Relaxed point defects in SiN3Ga3C (P3m1)

Each is one defect in a periodic cell, named by the atoms that it adds and removes. Nearby atoms may have rearranged, and its site needn't be the most stable one. Unless it was free, the lattice is the bulk crystal's, which may come from another functional.

Si in place of one N atom (C12Ga36N35Si13, charge +1, atomic moments summing to 1.3 μB), relaxed in r2SCAN:
96
Lattice="0 0 10.3164 9.442 5.4513 0 0 10.9026 0" pbc="T T T"
Si 1.602 2.747 0.022
Si 0.003 5.453 0.009
Si 3.151 5.451 0.009
Si 6.267 5.464 0.024
Si 1.582 8.144 0.023
Si 4.725 8.177 0.009
Si 7.844 8.199 0.023
Si 3.181 10.915 0.022
Si 6.297 10.903 0.01
Si 4.722 13.628 0.009
Si 7.866 13.596 0.024
N 1.606 2.745 1.812
N 4.724 2.727 1.816
N 0.003 5.451 1.816
N 3.151 5.451 1.814
N 6.267 5.469 1.814
N 1.578 8.142 1.813
N 4.723 8.178 1.816
N 7.841 8.196 1.812
N 0.004 10.904 1.799
N 3.181 10.919 1.812
N 6.297 10.904 1.815
N 7.87 13.594 1.814
Ga 0.002 1.856 2.426
Ga 7.84 4.525 2.428
Ga 1.61 9.975 2.427
Ga 4.714 4.538 2.516
Ga 1.577 4.555 2.515
Ga 0.002 7.262 2.524
Ga 3.159 7.262 2.514
Ga 6.291 7.272 2.524
Ga 4.733 9.99 2.515
Ga 7.869 10.006 2.515
Ga 3.155 12.723 2.524
Ga 6.288 12.714 2.516
N 0.002 1.88 4.326
N 7.823 4.516 4.328
N 1.629 9.964 4.326
N 3.14 1.813 4.443
N 4.716 4.537 4.433
N 1.574 4.554 4.432
N 0.002 7.28 4.443
N 3.16 7.266 4.431
N 6.306 7.264 4.443
N 4.731 9.988 4.432
N 7.873 10.006 4.432
N 6.287 12.718 4.433
Ga 0.008 0.004 4.793
Ga 1.563 2.731 5.102
Ga 4.716 2.723 5.12
Ga 6.302 5.438 5.101
Ga 0.003 5.461 5.12
Ga 3.151 5.453 5.111
Ga 1.587 8.187 5.1
Ga 4.732 8.174 5.119
Ga 7.884 8.182 5.1
Ga 3.147 10.89 5.102
Ga 6.297 10.904 5.111
Ga 7.861 13.641 5.101
Si 0.002 0.001 6.997
N 1.592 2.769 7.037
N 6.252 5.446 7.036
N 0.004 5.464 7.043
N 3.15 5.455 7.03
N 1.605 8.137 7.035
N 4.734 8.172 7.042
N 7.85 8.222 7.035
N 3.195 10.895 7.037
N 6.299 10.9 7.03
N 4.712 13.622 7.043
N 7.843 13.593 7.036
Ga 0.002 7.276 7.749
Ga 6.303 7.265 7.749
Ga 3.142 12.715 7.749
Ga 4.677 4.524 7.753
Ga 1.585 4.595 7.753
Ga 3.191 7.238 7.754
Ga 4.772 9.976 7.753
Ga 7.865 10.046 7.754
Ga 6.258 12.689 7.753
Ga 7.621 4.399 7.895
Ga 9.441 7.565 7.891
Ga 1.827 9.845 7.891
C 3.148 1.816 9.778
C 4.716 4.539 9.782
C 1.577 4.552 9.782
C 0.002 7.27 9.778
C 3.158 7.263 9.782
C 6.297 7.268 9.778
C 4.731 9.991 9.782
C 7.869 10.004 9.782
C 6.29 12.715 9.782
C 0.001 1.855 9.854
C 1.608 9.974 9.854
C 7.837 15.426 9.857
Si 0.003 10.903 10.309

Si in place of one N atom (C12Ga36N35Si13, charge +3), loosely relaxed in r2SCAN:
96
Lattice="0 0 10.3164 9.442 5.4513 0 0 10.9026 0" pbc="T T T"
Si 1.595 2.724 0.023
Si 4.724 2.737 0.005
Si 0 5.419 0.032
Si 3.137 5.441 0.003
Si 6.235 5.481 0.048
Si 1.585 8.147 0.033
Si 4.72 8.189 0.006
Si 7.848 8.175 0.023
Si 3.208 10.932 0.049
Si 6.306 10.892 0.002
Si 7.858 13.598 0.032
Si 0.001 0.008 0.052
N 1.575 2.713 1.821
N 4.727 2.73 1.808
N 0.001 5.431 1.824
N 3.137 5.44 1.805
N 6.241 5.478 1.818
N 1.579 8.141 1.814
N 4.717 8.182 1.808
N 7.869 8.164 1.821
N 0 10.893 1.832
N 3.201 10.929 1.819
N 6.306 10.891 1.805
N 7.864 13.592 1.814
Ga 7.816 4.533 2.403
Ga 1.627 9.984 2.404
Ga 0.001 1.811 2.51
Ga 3.156 1.827 2.519
Ga 1.573 4.53 2.512
Ga 4.701 4.537 2.518
Ga 0 7.246 2.493
Ga 3.166 7.247 2.494
Ga 6.287 7.278 2.519
Ga 4.74 9.989 2.519
Ga 7.87 9.981 2.511
Ga 6.277 12.698 2.495
N 7.762 4.514 4.289
N 1.679 9.965 4.289
N 0 1.744 4.448
N 1.562 4.512 4.435
N 4.702 4.534 4.437
N 3.174 7.235 4.42
N 0.001 7.25 4.422
N 6.294 7.266 4.437
N 4.738 9.984 4.437
N 7.88 9.963 4.434
N 3.147 12.716 4.438
N 6.268 12.685 4.422
Ga -0.001 10.764 4.845
Ga 1.618 8.167 4.96
Ga 7.826 13.617 4.961
Ga 1.565 2.691 5.107
Ga 4.714 2.723 5.103
Ga 0 5.428 5.103
Ga 3.132 5.427 5.104
Ga 6.279 5.448 5.079
Ga 7.878 8.141 5.106
Ga 4.728 8.175 5.103
Ga 3.162 10.898 5.081
Ga 6.311 10.876 5.104
Si -0.001 9.425 6.724
N 1.571 2.695 7.039
N 4.751 2.759 7.029
N -0.001 5.42 7.031
N 3.107 5.491 7.031
N 6.266 5.494 7.024
N 7.87 8.142 7.038
N 4.691 8.211 7.029
N 1.427 8.319 6.99
N 3.173 10.942 7.027
N 6.336 10.932 7.031
N 8.018 13.768 6.989
Ga 3.181 1.856 7.757
Ga -0.001 1.972 7.848
Ga 1.575 4.532 7.763
Ga 4.68 4.567 7.75
Ga 3.169 7.28 7.762
Ga 6.259 7.308 7.756
Ga 4.765 10.018 7.75
Ga 7.867 9.98 7.763
Ga 6.272 12.728 7.761
Ga 0 7.107 7.859
Ga 7.619 4.661 8.012
Ga 1.823 10.108 8.014
C 0 1.806 9.815
C 1.568 4.531 9.784
C 4.711 4.548 9.772
C 0 7.255 9.813
C 3.139 7.27 9.772
C 6.284 7.273 9.778
C 4.732 10 9.772
C 7.874 9.981 9.784
C 3.158 12.724 9.78
C 6.303 12.721 9.77
C 7.838 4.543 9.909
C 1.603 9.995 9.911

Si in place of one N atom (C12Ga36N35Si13, charge +5), loosely relaxed in r2SCAN:
96
Lattice="0 0 10.3164 9.442 5.4513 0 0 10.9026 0" pbc="T T T"
Si 0.001 0.02 0.023
Si 1.602 2.734 0.021
Si 4.719 2.741 0.01
Si -0.001 5.411 0.045
Si 3.138 5.442 0.007
Si 1.582 8.149 0.04
Si 4.724 8.192 0.01
Si 7.84 8.184 0.02
Si 6.304 10.894 0.008
Si 7.861 13.6 0.039
Si 6.244 5.485 0.051
Si 3.201 10.938 0.052
N 0.001 0.005 1.82
N 1.579 2.722 1.815
N 4.722 2.729 1.807
N 0 5.429 1.831
N 3.144 5.448 1.804
N 6.273 5.463 1.831
N 1.579 8.165 1.828
N 4.722 8.181 1.806
N 7.864 8.172 1.814
N 3.171 10.915 1.832
N 6.3 10.899 1.805
N 7.864 13.617 1.828
Ga 7.845 4.545 2.445
Ga 1.598 9.997 2.444
Ga 0.001 1.845 2.481
Ga 3.153 1.83 2.513
Ga 1.58 4.537 2.509
Ga 4.705 4.536 2.508
Ga 0 7.242 2.48
Ga 3.175 7.251 2.483
Ga 6.29 7.28 2.512
Ga 4.738 9.987 2.509
Ga 7.862 9.987 2.509
Ga 6.267 12.702 2.484
N 0 1.827 4.433
N 3.141 1.815 4.432
N 1.574 4.536 4.429
N 4.719 4.531 4.427
N 7.838 4.529 4.401
N 3.19 7.24 4.415
N 0 7.252 4.421
N 6.3 7.265 4.431
N 1.603 9.981 4.398
N 4.723 9.983 4.427
N 7.868 9.986 4.429
N 6.253 12.69 4.417
Ga 0 0.015 4.835
Ga 1.631 8.124 4.924
Ga 7.811 13.574 4.925
Ga 1.587 2.73 5.102
Ga 4.703 2.728 5.104
Ga 0 5.419 5.099
Ga 3.148 5.428 5.094
Ga 6.265 5.462 5.085
Ga 4.739 8.18 5.104
Ga 7.856 8.18 5.101
Ga 3.177 10.913 5.085
Ga 6.295 10.877 5.096
Si 0.002 9.267 6.719
N 1.583 2.699 7.031
N 4.746 2.75 7.031
N -0.001 5.395 7.026
N 3.107 5.477 7.021
N 6.228 5.493 7.014
N 7.859 8.146 7.029
N 4.697 8.202 7.03
N 1.408 8.289 6.992
N 3.211 10.943 7.015
N 6.335 10.92 7.023
N 8.04 13.739 6.99
Ga 3.174 1.849 7.767
Ga 1.584 4.533 7.765
Ga 4.648 4.552 7.756
Ga 3.218 7.229 7.772
Ga 6.266 7.3 7.766
Ga 4.794 10.003 7.756
Ga 7.856 9.982 7.764
Ga 6.221 12.677 7.774
Ga 0 2.088 7.856
Ga 0 7.03 7.911
Ga 7.467 4.561 7.987
Ga 1.975 10.012 7.989
C 0 1.815 9.799
C 3.157 1.822 9.782
C 1.569 4.537 9.781
C 4.715 4.552 9.776
C 0 7.251 9.839
C 3.136 7.277 9.771
C 6.284 7.272 9.781
C 4.726 10.002 9.776
C 7.87 9.987 9.781
C 6.305 12.729 9.773
C 7.858 4.545 9.858
C 1.585 9.997 9.86

Si in place of one N atom (C12Ga36N35Si13, charge -1), loosely relaxed in r2SCAN:
96
Lattice="0 0 10.3164 9.442 5.4513 0 0 10.9026 0" pbc="T T T"
Si 4.726 2.745 0.009
Si 0 5.466 0.008
Si 3.15 5.47 0.006
Si 6.297 5.47 0.006
Si 1.576 8.19 0.007
Si 4.717 8.195 0.008
Si 3.147 10.92 0.007
Si 6.294 10.923 0.006
Si 7.868 13.642 0.007
N 1.636 2.777 1.715
N 7.807 8.229 1.714
N 0.001 10.847 1.717
N 4.729 2.75 1.812
N 0.001 5.455 1.818
N 3.157 5.471 1.81
N 6.307 5.475 1.817
N 1.573 8.183 1.81
N 4.714 8.201 1.811
N 3.137 10.926 1.818
N 6.286 10.923 1.809
N 7.871 13.635 1.81
Ga -0.001 1.833 2.231
Ga 3.139 1.848 2.514
Ga 1.582 4.544 2.513
Ga 4.732 4.566 2.508
Ga 7.885 4.559 2.514
Ga 0.001 7.273 2.509
Ga 3.148 7.284 2.505
Ga 6.303 7.3 2.513
Ga 1.559 10.009 2.514
Ga 4.712 10.017 2.509
Ga 7.861 9.997 2.514
Ga 6.295 12.736 2.505
Si 0.001 1.834 4.415
N 1.642 4.644 4.43
N 4.748 4.574 4.426
N 0.001 7.257 4.427
N 3.149 7.285 4.417
N 6.186 7.302 4.43
N 1.614 9.907 4.431
N 4.695 10.026 4.427
N 7.799 10.1 4.43
N 6.295 12.738 4.417
N 3.256 12.753 4.431
N 7.83 15.362 4.431
Ga 4.781 2.773 5.121
Ga 0.001 5.431 5.106
Ga 3.203 5.504 5.119
Ga 6.328 5.488 5.106
Ga 1.58 8.126 5.122
Ga 4.662 8.224 5.121
Ga 3.115 10.939 5.107
Ga 6.239 10.957 5.12
Ga 7.865 13.58 5.121
Ga 1.753 2.845 5.199
Ga 7.689 8.299 5.198
Ga 0.002 10.714 5.199
N 4.741 2.752 7.043
N 0.001 5.462 7.032
N 3.168 5.478 7.042
N 6.299 5.47 7.031
N 1.576 8.17 7.044
N 4.702 8.203 7.044
N 3.145 10.922 7.033
N 6.275 10.931 7.043
N 7.869 13.623 7.044
N 1.632 2.775 7.124
N 7.811 8.227 7.123
N 0.002 10.851 7.125
Ga -0.001 1.832 7.683
Ga 7.842 4.534 7.759
Ga 1.584 4.593 7.759
Ga 4.729 4.563 7.751
Ga 0 7.274 7.751
Ga 3.148 7.283 7.761
Ga 6.261 7.274 7.758
Ga 1.6 9.983 7.76
Ga 4.713 10.014 7.751
Ga 7.859 10.045 7.758
Ga 3.182 12.727 7.76
Ga 6.295 12.736 7.762
C 0 1.834 9.758
C 7.849 4.545 9.771
C 1.576 4.584 9.769
C 4.722 4.561 9.787
C 0 7.284 9.787
C 3.147 7.285 9.79
C 6.27 7.276 9.769
C 1.594 9.995 9.771
C 4.721 10.011 9.787
C 7.866 10.036 9.769
C 3.172 12.727 9.771
C 6.294 12.738 9.79
Si 1.602 2.758 10.255
Si 7.841 8.21 10.254
Si 0.001 10.888 10.257

Si in place of one N atom (C12Ga36N35Si13, charge -3), loosely relaxed in r2SCAN:
96
Lattice="0 0 10.3164 9.442 5.4513 0 0 10.9026 0" pbc="T T T"
Si 6.286 5.449 0.013
Si 4.721 8.167 0.012
Si 3.159 10.892 0.015
Si 6.319 10.887 0.039
Si 4.731 13.615 0.021
Si 7.865 13.642 0.012
N 1.679 2.738 1.669
N 7.82 8.139 1.734
N 0.012 10.831 1.742
N 9.413 10.997 1.713
N 3.168 5.463 1.773
N 6.283 5.452 1.818
N 1.584 8.157 1.784
N 4.713 8.173 1.813
N 3.16 10.894 1.812
N 6.35 10.873 1.837
N 4.748 13.624 1.816
N 7.862 13.652 1.814
Ga 1.52 4.579 2.338
Ga 3.133 1.829 2.525
Ga 4.713 4.535 2.506
Ga 7.883 4.575 2.523
Ga 3.146 7.261 2.512
Ga 6.309 7.281 2.515
Ga 1.577 9.979 2.491
Ga 4.753 9.999 2.514
Ga 6.316 12.694 2.521
Ga 9.435 12.743 2.497
Ga 0.005 1.758 2.57
Ga 8.044 9.878 2.625
Si 0.468 3.325 4.164
N 1.483 4.875 4.278
N 4.702 4.578 4.428
N 7.882 4.62 4.441
N 3.162 7.28 4.428
N 6.267 7.301 4.436
N 1.577 9.903 4.377
N 4.696 9.982 4.43
N 3.337 12.635 4.414
N 6.303 12.815 4.434
N 9.388 12.815 4.414
N 7.669 10.175 4.525
Ga 0.078 0.194 5.098
Ga 4.733 2.771 5.123
Ga 3.103 5.455 5.099
Ga 6.3 5.497 5.109
Ga 1.565 8.157 5.096
Ga 4.722 8.191 5.117
Ga 3.11 10.836 5.104
Ga 9.293 11.046 5.134
Ga 7.855 13.729 5.119
Ga 7.898 8.206 5.154
Ga 6.155 11.02 5.161
Ga 1.609 2.007 5.413
N 4.731 2.732 7.049
N 6.263 5.447 7.036
N 3.135 5.451 7.028
N 1.567 8.165 7.023
N 4.707 8.175 7.044
N 9.42 10.923 7.043
N 7.842 13.626 7.04
N 7.822 8.176 7.104
N 3.157 10.863 7.05
N 6.242 10.928 7.082
N 9.382 16.29 7.118
N 1.63 2.687 7.23
Ga 1.559 4.534 7.71
Ga 4.7 4.541 7.744
Ga 3.136 7.267 7.731
Ga 1.549 9.99 7.735
Ga 7.834 9.999 7.73
Ga 9.426 12.745 7.735
Ga 7.825 4.53 7.766
Ga 9.413 7.234 7.756
Ga 6.268 7.257 7.757
Ga 4.713 9.975 7.782
Ga 3.209 12.674 7.792
Ga 6.289 12.727 7.778
C 1.566 4.564 9.745
C 9.433 12.747 9.746
C 4.717 4.531 9.777
C 7.841 4.54 9.787
C 3.147 7.267 9.761
C 6.273 7.251 9.772
C 9.438 7.255 9.771
C 1.588 9.986 9.769
C 4.732 9.979 9.809
C 7.866 9.993 9.751
C 3.197 12.687 9.776
C 6.305 12.714 9.804
Si 1.601 2.713 10.244
Si 3.147 5.452 10.292
Si 1.575 8.174 10.301
Si 7.863 8.165 10.299
Si 9.423 10.926 10.267
Si 9.441 16.343 10.294

Si in place of one N atom (C12Ga36N35Si13, charge +2, atomic moments summing to 0.6 μB), loosely relaxed in r2SCAN:
96
Lattice="0 0 10.3164 9.442 5.4513 0 0 10.9026 0" pbc="T T T"
Si 1.59 2.717 0.017
Si 4.725 2.731 0.003
Si -0.001 5.421 0.024
Si 3.133 5.444 0.003
Si 1.581 8.159 0.013
Si 4.718 8.184 0.006
Si 7.856 8.166 0.015
Si -0.001 10.901 0.048
Si 3.201 10.921 0.043
Si 6.307 10.889 -0.001
Si 7.855 13.597 0.026
Si 6.235 5.473 0.054
N 1.576 2.709 1.819
N 4.729 2.73 1.808
N 0.001 5.429 1.82
N 3.133 5.445 1.808
N 6.236 5.477 1.826
N 1.575 8.146 1.803
N 4.715 8.177 1.811
N 7.87 8.158 1.82
N 3.201 10.925 1.818
N 6.31 10.887 1.804
N 7.865 13.586 1.812
N 9.439 16.337 1.833
Ga 7.814 4.526 2.409
Ga 1.623 9.982 2.414
Ga 0.002 1.804 2.508
Ga 3.159 1.824 2.516
Ga 1.572 4.527 2.509
Ga 4.697 4.538 2.521
Ga 0.004 7.247 2.49
Ga 3.154 7.255 2.501
Ga 6.286 7.276 2.524
Ga 4.742 9.987 2.515
Ga 7.872 9.974 2.511
Ga 6.281 12.695 2.497
N 7.764 4.509 4.293
N 1.673 9.972 4.299
N 0.007 1.751 4.442
N 1.565 4.514 4.429
N 4.694 4.537 4.438
N 0.003 7.247 4.415
N 3.158 7.249 4.429
N 6.294 7.263 4.442
N 4.742 9.981 4.431
N 7.883 9.955 4.434
N 3.154 12.717 4.431
N 6.269 12.681 4.42
Ga 0.001 10.775 4.88
Ga 1.594 8.185 5.001
Ga 7.834 13.611 4.983
Ga 1.574 2.694 5.109
Ga 4.719 2.724 5.107
Ga 0.002 5.427 5.102
Ga 3.125 5.438 5.111
Ga 6.278 5.44 5.089
Ga 7.884 8.133 5.116
Ga 4.726 8.174 5.108
Ga 3.17 10.899 5.086
Ga 6.313 10.872 5.11
Si 9.381 14.987 6.802
N 1.607 2.715 7.035
N 4.771 2.77 7.031
N 0.007 5.408 7.028
N 3.086 5.515 7.036
N 6.214 5.494 7.028
N 7.911 8.091 7.048
N 4.692 8.21 7.033
N 1.384 8.368 7.002
N 6.361 10.907 7.035
N 3.26 10.961 7.018
N 7.988 13.683 6.976
Ga 3.211 1.867 7.747
Ga 6.308 12.723 7.745
Ga 0.073 1.833 7.815
Ga 1.571 4.529 7.761
Ga 4.653 4.58 7.751
Ga 3.137 7.32 7.76
Ga 6.264 7.299 7.754
Ga 7.892 9.943 7.757
Ga 4.783 10.016 7.753
Ga 9.429 12.571 7.828
Ga 7.587 4.663 8.002
Ga 1.781 10.282 7.966
C 0.002 1.798 9.817
C 1.568 4.528 9.785
C 4.703 4.546 9.776
C 3.136 7.271 9.771
C 6.283 7.268 9.781
C 4.734 9.993 9.776
C 7.875 9.974 9.781
C 3.159 12.72 9.777
C 6.301 12.714 9.767
C 9.44 12.704 9.799
C 7.82 4.538 9.917
C 1.607 9.999 9.891

Si in place of one N atom (C12Ga36N35Si13, charge +4, atomic moments summing to 0.6 μB), loosely relaxed in r2SCAN:
96
Lattice="0 0 10.3164 9.442 5.4513 0 0 10.9026 0" pbc="T T T"
Si 0.001 0.012 0.034
Si 1.599 2.728 0.021
Si 4.722 2.738 0.009
Si 0 5.415 0.036
Si 3.138 5.442 0.006
Si 1.583 8.149 0.037
Si 4.721 8.19 0.009
Si 7.844 8.179 0.02
Si 6.304 10.893 0.007
Si 7.861 13.599 0.036
Si 6.24 5.483 0.051
Si 3.203 10.935 0.051
N 1.576 2.718 1.816
N 4.725 2.729 1.808
N 0.001 5.431 1.825
N 3.141 5.444 1.806
N 6.259 5.469 1.826
N 1.579 8.154 1.821
N 4.719 8.181 1.808
N 7.867 8.168 1.816
N 0 10.9 1.823
N 3.184 10.92 1.826
N 6.303 10.895 1.806
N 7.864 13.605 1.821
Ga 7.832 4.538 2.427
Ga 1.611 9.99 2.426
Ga 0.001 1.827 2.494
Ga 3.154 1.828 2.515
Ga 1.576 4.534 2.51
Ga 4.703 4.536 2.513
Ga 0 7.244 2.487
Ga 3.17 7.249 2.49
Ga 6.288 7.28 2.515
Ga 4.739 9.988 2.513
Ga 7.867 9.985 2.509
Ga 6.273 12.7 2.492
N 7.799 4.523 4.346
N 1.642 9.975 4.345
N 0 1.784 4.44
N 3.145 1.815 4.434
N 1.568 4.525 4.431
N 4.71 4.533 4.431
N 3.179 7.239 4.419
N 0 7.252 4.42
N 6.297 7.267 4.433
N 4.731 9.984 4.432
N 7.874 9.975 4.43
N 6.262 12.688 4.421
Ga 0 10.841 4.836
Ga 1.622 8.145 4.95
Ga 7.821 13.596 4.951
Ga 1.576 2.711 5.102
Ga 4.71 2.726 5.103
Ga 0 5.425 5.098
Ga 3.139 5.428 5.099
Ga 6.269 5.457 5.082
Ga 4.733 8.177 5.103
Ga 7.867 8.161 5.102
Ga 3.172 10.907 5.082
Ga 6.304 10.877 5.1
Si 0 9.356 6.741
N 1.579 2.699 7.033
N 4.749 2.753 7.03
N 0 5.408 7.026
N 3.106 5.483 7.027
N 6.242 5.494 7.019
N 7.863 8.146 7.032
N 4.694 8.206 7.03
N 1.419 8.306 6.989
N 3.197 10.943 7.02
N 6.337 10.926 7.027
N 8.026 13.755 6.988
Ga 3.177 1.852 7.762
Ga 1.578 4.534 7.764
Ga 4.661 4.558 7.754
Ga 3.196 7.251 7.77
Ga 6.262 7.304 7.761
Ga 4.782 10.01 7.754
Ga 7.863 9.983 7.764
Ga 6.244 12.698 7.77
Ga 0 2.043 7.851
Ga 0 7.07 7.88
Ga 7.531 4.599 7.995
Ga 1.91 10.048 7.997
C 0 1.809 9.803
C 1.57 4.534 9.783
C 4.714 4.549 9.775
C 0 7.253 9.823
C 3.137 7.273 9.773
C 6.283 7.273 9.78
C 4.728 10.001 9.775
C 7.871 9.984 9.783
C 3.159 12.724 9.781
C 6.305 12.724 9.774
C 7.847 4.544 9.881
C 1.594 9.996 9.882

Si in place of one N atom (C12Ga36N35Si13, charge -2, atomic moments summing to 0.6 μB), loosely relaxed in r2SCAN:
96
Lattice="0 0 10.3164 9.442 5.4513 0 0 10.9026 0" pbc="T T T"
Si 6.289 5.454 0.004
Si 4.72 8.171 0.005
Si 3.152 10.894 0.015
Si 6.299 10.903 0.015
Si 4.732 13.625 0.019
Si 7.867 13.643 0.003
N 1.674 2.749 1.684
N 3.169 5.476 1.773
N 6.287 5.457 1.811
N 1.572 8.165 1.787
N 4.713 8.176 1.809
N 7.828 8.178 1.759
N 0.006 10.884 1.769
N 3.147 10.895 1.814
N 6.299 10.907 1.817
N 9.398 10.944 1.753
N 4.741 13.639 1.816
N 7.868 13.65 1.806
Ga 1.552 4.578 2.344
Ga 0.028 1.829 2.541
Ga 3.144 1.828 2.525
Ga 4.716 4.547 2.504
Ga 7.88 4.574 2.514
Ga 3.141 7.274 2.509
Ga 6.306 7.28 2.511
Ga 1.563 9.99 2.498
Ga 4.726 9.996 2.507
Ga 6.306 12.727 2.518
Ga 9.432 12.731 2.497
Ga 7.893 9.958 2.553
Si 0.508 3.221 4.289
N 1.447 4.796 4.269
N 4.687 4.569 4.425
N 7.863 4.598 4.428
N 3.144 7.267 4.426
N 6.279 7.287 4.431
N 1.566 9.932 4.393
N 4.716 9.949 4.422
N 3.372 12.602 4.416
N 6.316 12.8 4.431
N 9.399 12.806 4.412
N 7.703 10.149 4.458
Ga 0.027 0.217 5.061
Ga 4.752 2.764 5.125
Ga 3.08 5.436 5.089
Ga 6.292 5.482 5.107
Ga 1.558 8.172 5.103
Ga 4.722 8.157 5.117
Ga 3.146 10.798 5.103
Ga 6.182 10.996 5.134
Ga 9.295 11.038 5.124
Ga 7.866 13.718 5.119
Ga 7.886 8.192 5.169
Ga 1.728 1.98 5.487
N 3.125 5.444 7.017
N 6.266 5.449 7.034
N 1.564 8.17 7.029
N 4.707 8.165 7.041
N 3.162 10.865 7.05
N 9.421 10.913 7.034
N 4.736 13.634 7.049
N 7.857 13.631 7.041
N 7.819 8.183 7.114
N 6.255 10.924 7.058
N 9.397 16.324 7.078
N 1.646 2.672 7.275
Ga 1.559 4.533 7.72
Ga 4.7 4.543 7.738
Ga 7.841 4.544 7.75
Ga 3.131 7.264 7.727
Ga 1.548 9.998 7.729
Ga 7.835 10.002 7.738
Ga 9.43 12.734 7.74
Ga 9.408 7.245 7.771
Ga 6.268 7.256 7.761
Ga 4.722 9.969 7.769
Ga 3.238 12.666 7.823
Ga 6.3 12.729 7.763
C 4.717 4.539 9.772
C 7.852 4.546 9.781
C 1.566 4.568 9.756
C 3.145 7.273 9.759
C 6.277 7.259 9.779
C 9.434 7.267 9.784
C 1.577 9.994 9.771
C 4.725 9.984 9.798
C 7.855 10.001 9.761
C 3.197 12.691 9.796
C 6.301 12.723 9.792
C 9.434 12.735 9.76
Si 1.602 2.72 10.247
Si 3.149 5.461 10.289
Si 9.438 5.455 10.305
Si 1.571 8.179 10.3
Si 7.86 8.176 10.305
Si 9.419 10.916 10.283

Si in place of one Ga atom (C12Ga35N36Si13, charge +1), relaxed in r2SCAN:
96
Lattice="0 0 10.3164 9.442 5.4513 0 0 10.9026 0" pbc="T T T"
Si 4.724 2.727 0.004
Si 0.002 5.449 0.005
Si 3.148 5.452 0.004
Si 4.72 8.179 0.004
Si 6.296 10.904 0.003
N 0.001 0 1.798
N 1.564 2.717 1.82
N 4.721 2.726 1.817
N 6.31 5.446 1.821
N 0.001 5.452 1.817
N 3.149 5.452 1.82
N 1.573 8.193 1.821
N 4.722 8.177 1.817
N 7.882 8.168 1.82
N 3.135 10.897 1.82
N 6.296 10.903 1.819
N 7.871 13.644 1.82
Ga 0.001 1.799 2.507
Ga 3.149 1.818 2.5
Ga 1.573 4.54 2.502
Ga 4.725 4.543 2.503
Ga 7.885 4.552 2.507
Ga 0.001 7.268 2.499
Ga 3.146 7.272 2.502
Ga 6.294 7.27 2.5
Ga 1.558 10.005 2.507
Ga 4.719 9.995 2.502
Ga 7.871 9.991 2.503
Ga 6.297 12.723 2.502
N 3.151 1.819 4.424
N 1.568 4.521 4.429
N 4.746 4.55 4.429
N 0.001 7.265 4.424
N 3.129 7.287 4.428
N 6.291 7.271 4.424
N 4.697 10.001 4.428
N 7.875 9.969 4.429
N 6.312 12.738 4.428
N 0.002 1.667 4.478
N 8.002 4.619 4.479
N 1.442 10.071 4.479
Si 0.001 0.002 5.104
Ga 1.586 2.712 5.129
Ga 4.727 2.73 5.123
Ga 0 5.445 5.123
Ga 3.149 5.452 5.121
Ga 6.304 5.469 5.13
Ga 1.556 8.176 5.13
Ga 4.715 8.181 5.123
Ga 7.858 8.161 5.13
Ga 3.14 10.92 5.13
Ga 6.295 10.903 5.12
Ga 7.887 13.627 5.129
N 0 -0.001 6.864
N 1.575 2.724 7.042
N 4.721 2.727 7.044
N 0.001 5.452 7.043
N 3.148 5.453 7.042
N 6.299 5.454 7.042
N 1.571 8.178 7.043
N 4.723 8.178 7.043
N 7.869 8.174 7.042
N 3.145 10.906 7.042
N 6.296 10.903 7.041
N 7.873 13.629 7.041
Ga 0.001 1.822 7.725
Ga 7.864 4.54 7.726
Ga 1.578 9.992 7.726
Ga 3.151 1.82 7.757
Ga 1.574 4.545 7.752
Ga 4.72 4.542 7.752
Ga 0 7.264 7.757
Ga 3.15 7.269 7.752
Ga 6.291 7.271 7.756
Ga 4.722 9.994 7.752
Ga 7.869 9.996 7.753
Ga 6.293 12.72 7.752
C 0 1.807 9.76
C 3.148 1.818 9.791
C 1.574 4.54 9.788
C 4.723 4.544 9.789
C 7.876 4.548 9.761
C 0.001 7.266 9.79
C 3.145 7.27 9.788
C 6.294 7.27 9.79
C 1.566 10 9.762
C 4.72 9.996 9.788
C 7.869 9.992 9.789
C 6.298 12.722 9.788
Si 0.001 0 10.302
Si 1.572 2.722 10.313
Si 6.299 5.453 10.314
Si 1.572 8.181 10.313
Si 7.872 8.174 10.313
Si 3.145 10.903 10.313
Si 7.872 13.632 10.313
